Relaxed surfaces of ZrMoTi (P4/nmm)

Miller indices refer to the conventional cell with roughly a = 3.3 Å, c = 10.1 Å. A slab's termination, or an adsorbate's site, needn't be the most stable one. Unless it was free, the lattice is the bulk crystal's, which may come from another functional.

A (110) slab with Ti4Zr8 beyond the crystal's formula (6 Mo, 10 Ti and 14 Zr atoms), relaxed in r2SCAN:
30
Lattice="4.6794 0 0 0 10.1212 0 0 0 24.3589" pbc="T T F"
Zr 0 3.094 7.084
Zr 2.34 7.027 7.084
Zr 2.34 1.124 7.509
Zr 0 8.997 7.509
Ti 2.34 4.241 7.946
Ti 0 5.88 7.946
Zr 0 0.997 9.694
Zr 2.34 9.124 9.694
Mo 2.34 2.586 9.843
Mo 0 7.535 9.843
Ti 0 4.049 9.958
Ti 2.34 6.072 9.958
Zr 2.34 1.063 12.179
Mo 0 2.811 12.179
Ti 2.34 4.13 12.179
Ti 0 5.991 12.179
Mo 2.34 7.31 12.179
Zr 0 9.059 12.179
Ti 0 4.049 14.401
Ti 2.34 6.072 14.401
Mo 2.34 2.586 14.516
Mo 0 7.535 14.516
Zr 0 0.997 14.665
Zr 2.34 9.124 14.665
Ti 2.34 4.241 16.412
Ti 0 5.88 16.412
Zr 2.34 1.124 16.849
Zr 0 8.997 16.849
Zr 0 3.094 17.274
Zr 2.34 7.027 17.274

A (110) slab with Ti6Zr12 beyond the crystal's formula (14 Mo, 20 Ti and 26 Zr atoms, net moment 3 μB), relaxed in r2SCAN:
60
Lattice="4.6794 0 0 0 20.2424 0 0 0 24.3589" pbc="T T F"
Zr 0 13.139 7.044
Zr 0 2.885 7.083
Zr 2.34 17.238 7.071
Zr 2.34 1.061 7.544
Zr 0 8.934 7.492
Zr 2.34 11.193 7.498
Zr 0 19.172 7.545
Mo 2.34 7.271 7.661
Ti 2.34 4.307 7.85
Ti 0 5.995 7.871
Ti 2.34 14.378 7.896
Ti 0 16.012 7.919
Zr 0 1.023 9.745
Zr 0 11.105 9.685
Mo 2.34 2.671 9.793
Zr 2.34 9.114 9.771
Mo 2.34 12.703 9.791
Zr 2.34 19.25 9.753
Ti 0 4.105 9.858
Ti 2.34 6.048 9.925
Mo 0 7.493 9.912
Ti 0 14.17 9.88
Ti 2.34 16.194 9.901
Mo 0 17.641 9.857
Mo 0 13.026 12.136
Ti 2.34 14.303 12.13
Zr 2.34 1.109 12.166
Mo 0 2.941 12.162
Ti 2.34 4.187 12.2
Ti 0 5.94 12.229
Mo 2.34 7.216 12.223
Zr 0 9.013 12.197
Zr 2.34 11.229 12.162
Ti 0 16.056 12.159
Mo 2.34 17.302 12.197
Zr 0 19.134 12.193
Mo 2.34 12.749 14.447
Ti 0 14.195 14.434
Mo 2.34 2.602 14.502
Ti 0 4.048 14.458
Ti 2.34 6.072 14.479
Ti 2.34 16.137 14.501
Zr 0 0.992 14.606
Mo 0 7.54 14.567
Zr 0 11.129 14.588
Mo 0 17.571 14.565
Zr 2.34 19.22 14.613
Zr 2.34 9.138 14.674
Ti 2.34 4.23 16.44
Ti 0 5.864 16.463
Ti 2.34 14.247 16.488
Ti 0 15.936 16.509
Mo 0 12.971 16.698
Zr 2.34 1.07 16.814
Zr 0 19.182 16.814
Zr 0 9.05 16.861
Zr 2.34 11.309 16.867
Zr 0 3.004 17.288
Zr 2.34 7.103 17.314
Zr 2.34 17.358 17.276

A (110) slab with Ti6Zr12 beyond the crystal's formula (14 Mo, 20 Ti and 26 Zr atoms, net moment 4.9 μB), relaxed in r2SCAN:
60
Lattice="9.3589 0 0 0 10.1212 0 0 0 24.3589" pbc="T T F"
Zr 0.048 2.947 7.073
Zr 4.637 2.953 7.069
Zr 2.341 7.086 7.116
Zr 2.345 1.022 7.53
Zr 7.019 1.072 7.534
Zr 4.774 8.989 7.511
Zr 9.268 8.991 7.509
Mo 7.019 7.427 7.668
Ti 9.24 5.964 7.849
Ti 7.023 4.225 7.882
Ti 2.34 4.289 7.892
Ti 4.799 5.96 7.85
Zr 0.008 1.008 9.724
Zr 4.673 1.003 9.734
Zr 2.337 9.103 9.726
Mo 2.336 2.628 9.789
Mo 7.023 2.622 9.806
Zr 7.025 9.151 9.829
Ti 4.692 4.093 9.86
Ti 9.347 4.104 9.862
Ti 2.341 6.067 9.91
Ti 7.021 6.075 9.898
Mo 0.018 7.491 9.878
Mo 4.662 7.484 9.88
Mo 4.68 2.954 12.132
Zr 2.325 1.112 12.162
Zr 7.035 1.124 12.176
Mo -0.001 2.932 12.161
Ti 2.327 4.187 12.152
Ti 7.032 4.205 12.158
Ti 0.013 5.934 12.207
Ti 4.667 5.916 12.201
Mo 2.34 7.189 12.198
Mo 7.019 7.167 12.227
Zr 0.015 9.009 12.197
Zr 4.663 8.997 12.183
Ti 9.358 4.054 14.448
Zr 4.673 0.97 14.53
Mo 2.321 2.63 14.481
Mo 7.037 2.637 14.478
Ti 4.678 4.046 14.461
Ti 2.351 6.017 14.497
Ti 7.007 6.028 14.499
Zr 0.003 1.018 14.632
Mo 0.004 7.493 14.57
Mo 4.676 7.499 14.553
Zr 2.331 9.113 14.635
Zr 7.025 9.118 14.625
Ti 2.459 4.157 16.51
Ti 6.899 4.161 16.509
Ti 0 5.832 16.467
Ti 4.675 5.896 16.477
Mo 4.679 2.694 16.691
Zr 2.43 1.13 16.85
Zr 6.925 1.132 16.848
Zr 4.68 9.049 16.824
Zr 9.353 9.1 16.829
Zr 9.357 3.036 17.243
Zr 2.292 7.174 17.286
Zr 7.061 7.169 17.29

A (110) slab with Ti2Zr4 beyond the crystal's formula (18 Mo, 20 Ti and 22 Zr atoms, net moment 5.8 μB), relaxed in r2SCAN:
60
Lattice="9.3589 0 0 0 10.1212 0 0 0 24.3589" pbc="T T F"
Zr 4.679 2.982 7.122
Zr 2.242 1.104 7.489
Zr 7.115 1.11 7.482
Zr 4.674 8.972 7.494
Zr 9.357 8.983 7.5
Mo 0.003 2.675 7.63
Mo 7.012 7.336 7.656
Mo 2.345 7.357 7.657
Ti 2.197 4.179 7.772
Ti 7.168 4.18 7.764
Ti 0.003 6.026 7.84
Ti 4.679 5.988 7.831
Zr 4.683 1.031 9.693
Zr 9.354 0.996 9.794
Mo 2.374 2.668 9.807
Mo 6.985 2.665 9.799
Ti 0.001 4.082 9.821
Ti 4.677 4.118 9.832
Ti 2.328 6.029 9.838
Ti 7.031 6.021 9.835
Zr 2.345 9.114 9.784
Zr 7.012 9.112 9.77
Mo 4.682 7.483 9.887
Mo 9.354 7.497 9.899
Mo 4.682 2.98 12.141
Zr 2.363 1.161 12.153
Zr 6.996 1.158 12.16
Mo 9.356 2.985 12.171
Ti 2.35 4.228 12.175
Ti 7.008 4.211 12.168
Ti 4.691 5.91 12.191
Ti 9.348 5.893 12.184
Mo 2.342 7.136 12.188
Mo 7.017 7.141 12.218
Zr 4.702 8.963 12.199
Zr 9.335 8.96 12.206
Mo 2.345 2.624 14.46
Mo 7.016 2.638 14.472
Ti 0.011 4.092 14.52
Ti 4.667 4.1 14.524
Ti 2.339 6.04 14.537
Ti 7.022 6.003 14.527
Zr 4.687 1.009 14.589
Zr 9.354 1.008 14.574
Mo 4.714 7.457 14.559
Mo 9.324 7.453 14.552
Zr 2.344 9.126 14.565
Zr 7.015 9.09 14.666
Ti 2.337 4.095 16.519
Ti 7.02 4.133 16.528
Ti 0.143 5.943 16.587
Ti 4.53 5.941 16.595
Mo 4.687 2.785 16.703
Mo 9.353 2.764 16.702
Mo 2.337 7.446 16.729
Zr 2.342 1.139 16.859
Zr 7.025 1.149 16.864
Zr 0.098 9.017 16.87
Zr 4.584 9.011 16.877
Zr 7.02 7.139 17.237

A (110) slab with Ti8Zr4 beyond the crystal's formula (6 Mo, 14 Ti and 10 Zr atoms, net moment 15.2 μB), relaxed in r2SCAN:
30
Lattice="4.6794 0 0 0 10.1212 0 0 0 24.3589" pbc="T T F"
Zr 2.34 1.006 7.538
Ti 0 2.735 7.464
Ti 2.34 7.387 7.464
Zr 0 9.115 7.538
Ti 2.34 4.204 7.801
Ti 0 5.917 7.801
Zr 0 1.015 9.797
Mo 2.34 2.65 9.797
Mo 0 7.471 9.797
Zr 2.34 9.106 9.797
Ti 0 4.103 9.852
Ti 2.34 6.018 9.852
Zr 2.34 1.157 12.179
Mo 0 2.984 12.179
Ti 2.34 4.225 12.179
Ti 0 5.896 12.179
Mo 2.34 7.137 12.179
Zr 0 8.964 12.179
Ti 0 4.103 14.507
Ti 2.34 6.018 14.507
Zr 0 1.015 14.562
Mo 2.34 2.65 14.562
Mo 0 7.471 14.562
Zr 2.34 9.106 14.562
Ti 2.34 4.204 16.558
Ti 0 5.917 16.558
Zr 2.34 1.006 16.82
Zr 0 9.115 16.82
Ti 0 2.735 16.895
Ti 2.34 7.387 16.895

A (110) slab with Ti12Zr6 beyond the crystal's formula (14 Mo, 26 Ti and 20 Zr atoms, net moment 26.1 μB), relaxed in r2SCAN:
60
Lattice="4.6794 0 0 0 20.2424 0 0 0 24.3589" pbc="T T F"
Ti 0 12.831 7.386
Ti 2.34 17.548 7.427
Zr 2.34 1.071 7.546
Ti 0 2.824 7.501
Zr 0 8.95 7.526
Zr 2.34 11.07 7.483
Zr 0 19.279 7.53
Mo 2.34 7.342 7.736
Ti 2.34 14.318 7.7
Ti 0 16.06 7.742
Ti 2.34 4.297 7.818
Ti 0 6.019 7.914
Zr 0 11.094 9.74
Mo 2.34 12.745 9.684
Ti 0 14.206 9.747
Zr 0 1.054 9.797
Mo 2.34 2.697 9.816
Zr 2.34 9.084 9.838
Ti 2.34 16.146 9.772
Mo 0 17.609 9.753
Zr 2.34 19.255 9.785
Ti 0 4.144 9.917
Ti 2.34 6.029 9.958
Mo 0 7.478 9.984
Zr 2.34 11.278 12.112
Mo 0 13.083 12.066
Ti 2.34 14.341 12.063
Ti 0 16.018 12.082
Mo 2.34 17.249 12.133
Zr 2.34 1.16 12.188
Mo 0 2.994 12.226
Zr 0 8.964 12.247
Zr 0 19.083 12.17
Ti 2.34 4.224 12.276
Ti 0 5.902 12.296
Mo 2.34 7.159 12.293
Mo 2.34 12.765 14.375
Ti 0 14.213 14.401
Ti 2.34 16.098 14.442
Zr 0 11.159 14.521
Mo 0 17.545 14.543
Zr 0 0.987 14.574
Mo 2.34 2.634 14.606
Ti 0 4.096 14.587
Ti 2.34 6.037 14.612
Zr 2.34 9.149 14.619
Zr 2.34 19.188 14.562
Mo 0 7.497 14.675
Ti 2.34 14.223 16.445
Ti 0 15.946 16.541
Ti 2.34 4.183 16.617
Mo 0 12.901 16.623
Ti 0 5.924 16.659
Zr 2.34 0.964 16.829
Zr 2.34 11.293 16.833
Zr 0 19.171 16.813
Ti 0 2.695 16.932
Zr 0 9.172 16.876
Ti 2.34 17.418 16.858
Ti 2.34 7.411 16.973

A (110) slab with Ti4Zr2 beyond the crystal's formula (8 Mo, 12 Ti and 10 Zr atoms, net moment 11 μB), relaxed in r2SCAN:
30
Lattice="4.6794 0 0 0 10.1212 0 0 0 24.3589" pbc="T T F"
Ti 0 2.786 7.421
Zr 2.34 1.003 7.497
Zr 0 8.987 7.521
Ti 2.34 4.277 7.723
Mo 2.34 7.377 7.699
Ti 0 6.038 7.85
Zr 0 1.01 9.746
Mo 2.34 2.67 9.706
Ti 0 4.124 9.807
Zr 2.34 9.103 9.829
Ti 2.34 6.03 9.871
Mo 0 7.49 9.94
Zr 2.34 1.169 12.125
Mo 0 2.977 12.109
Ti 2.34 4.223 12.163
Ti 0 5.898 12.196
Mo 2.34 7.144 12.249
Zr 0 8.952 12.234
Mo 2.34 2.631 14.419
Zr 0 1.019 14.53
Ti 0 4.091 14.488
Ti 2.34 5.997 14.552
Zr 2.34 9.111 14.613
Mo 0 7.451 14.653
Ti 2.34 4.083 16.509
Ti 0 5.844 16.636
Mo 0 2.744 16.66
Zr 2.34 1.134 16.838
Ti 2.34 7.335 16.938
Zr 0 9.119 16.862

A (110) slab with Ti4Zr2 beyond the crystal's formula (18 Mo, 22 Ti and 20 Zr atoms, net moment 14.5 μB), relaxed in r2SCAN:
60
Lattice="4.6794 0 0 0 20.2424 0 0 0 24.3589" pbc="T T F"
Ti 0 12.881 7.38
Zr 2.34 1.186 7.48
Zr 0 8.925 7.538
Zr 2.34 11.09 7.489
Zr 0 19.157 7.459
Mo 2.34 17.533 7.602
Mo 0 2.81 7.669
Mo 2.34 7.311 7.73
Ti 2.34 14.389 7.662
Ti 2.34 4.154 7.845
Ti 0 16.184 7.757
Ti 0 5.959 7.88
Zr 0 11.112 9.728
Mo 2.34 12.782 9.663
Ti 0 14.245 9.728
Zr 2.34 19.261 9.745
Zr 0 1.041 9.759
Zr 2.34 9.068 9.832
Ti 2.34 16.179 9.762
Mo 0 17.633 9.835
Mo 2.34 2.661 9.903
Ti 0 4.1 9.892
Ti 2.34 5.999 9.918
Mo 0 7.455 9.966
Zr 2.34 11.299 12.113
Mo 0 13.113 12.064
Ti 2.34 14.349 12.071
Ti 0 16.027 12.087
Mo 2.34 17.266 12.137
Zr 2.34 1.16 12.193
Mo 0 2.977 12.222
Zr 0 8.943 12.246
Zr 0 19.082 12.166
Ti 2.34 4.215 12.272
Ti 0 5.894 12.288
Mo 2.34 7.129 12.295
Mo 2.34 12.787 14.393
Ti 0 14.244 14.441
Mo 2.34 2.61 14.524
Zr 0 11.174 14.527
Ti 2.34 16.143 14.467
Mo 0 17.581 14.456
Zr 0 0.981 14.614
Ti 0 4.064 14.597
Ti 2.34 5.997 14.631
Zr 2.34 9.13 14.631
Zr 2.34 19.202 14.6
Mo 0 7.46 14.696
Ti 2.34 14.283 16.479
Ti 0 16.089 16.514
Ti 2.34 4.058 16.602
Mo 0 12.932 16.629
Ti 0 5.853 16.697
Mo 2.34 17.433 16.69
Mo 0 2.709 16.756
Zr 2.34 11.317 16.821
Zr 2.34 1.086 16.9
Zr 0 9.153 16.869
Zr 0 19.056 16.879
Ti 2.34 7.361 16.979

A (110) slab (10 Mo, 10 Ti and 10 Zr atoms, net moment 3.5 μB), relaxed in r2SCAN:
30
Lattice="4.6794 0 0 0 10.1212 0 0 0 24.3589" pbc="T T F"
Zr 2.34 1.148 7.474
Zr 0 8.973 7.474
Mo 0 2.769 7.635
Mo 2.34 7.352 7.635
Ti 2.34 4.133 7.789
Ti 0 5.988 7.789
Zr 0 1.02 9.751
Ti 0 4.102 9.807
Ti 2.34 6.019 9.807
Zr 2.34 9.101 9.751
Mo 2.34 2.648 9.859
Mo 0 7.473 9.859
Zr 2.34 1.17 12.179
Mo 0 2.995 12.179
Ti 2.34 4.222 12.179
Ti 0 5.899 12.179
Mo 2.34 7.126 12.179
Zr 0 8.951 12.179
Mo 2.34 2.648 14.499
Mo 0 7.473 14.499
Zr 0 1.02 14.608
Ti 0 4.102 14.551
Ti 2.34 6.019 14.551
Zr 2.34 9.101 14.608
Ti 2.34 4.133 16.57
Ti 0 5.988 16.57
Mo 0 2.769 16.724
Mo 2.34 7.352 16.724
Zr 2.34 1.148 16.885
Zr 0 8.973 16.885

A (110) slab with Mo2Ti4 beyond the crystal's formula (20 Mo, 22 Ti and 18 Zr atoms, net moment 7.7 μB), relaxed in r2SCAN:
60
Lattice="4.6794 0 0 0 20.2424 0 0 0 24.3589" pbc="T T F"
Zr 2.34 1.051 7.478
Zr 0 8.953 7.483
Zr 2.34 11.253 7.474
Mo 0 2.726 7.644
Mo 2.34 7.336 7.642
Mo 0 12.876 7.633
Mo 2.34 17.579 7.658
Ti 0 19.044 7.701
Ti 2.34 4.073 7.792
Ti 0 5.963 7.79
Ti 2.34 14.241 7.789
Ti 0 16.154 7.767
Zr 0 1 9.758
Ti 0 4.079 9.805
Ti 2.34 5.996 9.806
Zr 2.34 9.087 9.756
Zr 0 11.136 9.751
Ti 0 14.232 9.784
Ti 2.34 16.134 9.785
Zr 2.34 19.224 9.777
Mo 2.34 2.62 9.861
Mo 0 7.451 9.864
Mo 2.34 12.769 9.854
Mo 0 17.577 9.859
Zr 2.34 1.168 12.171
Mo 0 2.996 12.179
Ti 2.34 4.22 12.189
Ti 0 5.889 12.187
Mo 2.34 7.114 12.187
Zr 0 8.943 12.182
Zr 2.34 11.299 12.177
Mo 0 13.129 12.172
Ti 2.34 14.353 12.172
Ti 0 16.022 12.17
Mo 2.34 17.246 12.18
Zr 0 19.074 12.188
Mo 2.34 2.665 14.5
Mo 0 7.473 14.505
Mo 2.34 12.792 14.495
Mo 0 17.622 14.498
Zr 0 1.019 14.582
Ti 0 4.109 14.574
Ti 2.34 6.011 14.575
Zr 2.34 9.106 14.608
Zr 0 11.156 14.603
Ti 0 14.247 14.553
Ti 2.34 16.164 14.554
Zr 2.34 19.242 14.601
Ti 2.34 4.089 16.591
Ti 0 6.001 16.57
Ti 2.34 14.279 16.569
Ti 0 16.169 16.567
Ti 2.34 1.199 16.658
Mo 0 2.664 16.701
Mo 2.34 7.367 16.726
Mo 0 12.906 16.717
Mo 2.34 17.516 16.715
Zr 0 8.989 16.884
Zr 2.34 11.289 16.876
Zr 0 19.191 16.881
